Relaxed surfaces of Ti2N2MgC (P-3m1)

Miller indices refer to the conventional cell with roughly a = 3.0 Å, c = 15.0 Å. A slab's termination, or an adsorbate's site, needn't be the most stable one. Unless it was free, the lattice is the bulk crystal's, which may come from another functional.

A (01-14) slab (10 C, 10 Mg, 20 N and 20 Ti atoms), relaxed in r2SCAN:
60
Lattice="3.0257 0 0 0 18.2897 0 0 0 23.4156" pbc="T T F"
N 0 0.173 7.368
C 0 3.126 7.382
C 0 6.168 7.375
Mg 1.513 10.781 7.414
N 0 12.392 7.388
Mg 1.513 16.846 7.399
Ti 1.513 1.503 7.525
Ti 1.513 4.606 7.454
Ti 1.513 7.701 7.495
N 0 9.138 7.472
N 0 15.227 7.516
Ti 1.513 13.723 7.574
N 1.513 1.614 9.485
C 1.513 4.594 9.529
C 1.513 7.671 9.534
Ti 0 9.242 9.532
N 1.513 13.84 9.505
Ti 0 15.353 9.521
Mg 0 0.035 9.572
Ti 0 3.082 9.591
Ti 0 6.139 9.564
N 1.513 10.654 9.632
Mg 0 12.236 9.59
N 1.513 16.727 9.626
N 0 3.129 11.634
Mg 1.513 1.517 11.713
Ti 1.513 4.577 11.716
C 0 6.115 11.697
Ti 1.513 7.643 11.708
C 0 9.171 11.719
Ti 1.513 10.709 11.7
Mg 1.513 13.769 11.703
N 0 15.355 11.651
Ti 1.513 16.788 11.708
N 0 12.157 11.781
N 0 18.221 11.764
Mg 0 3.051 13.825
N 1.513 4.633 13.783
Ti 0 12.204 13.825
Mg 0 15.251 13.843
N 1.513 16.849 13.789
N 1.513 1.446 13.911
Ti 0 6.044 13.883
C 1.513 7.615 13.882
Ti 0 9.147 13.852
C 1.513 10.692 13.886
N 1.513 13.672 13.931
Ti 0 18.223 13.895
Ti 1.513 1.563 15.842
N 0 0.06 15.9
N 0 6.149 15.944
Ti 1.513 7.586 15.92
Ti 1.513 13.784 15.89
N 0 2.895 16.028
Mg 1.513 4.506 16.002
C 0 9.118 16.04
Ti 1.513 10.681 15.962
C 0 12.16 16.034
N 0 15.113 16.048
Mg 1.513 16.731 16.017
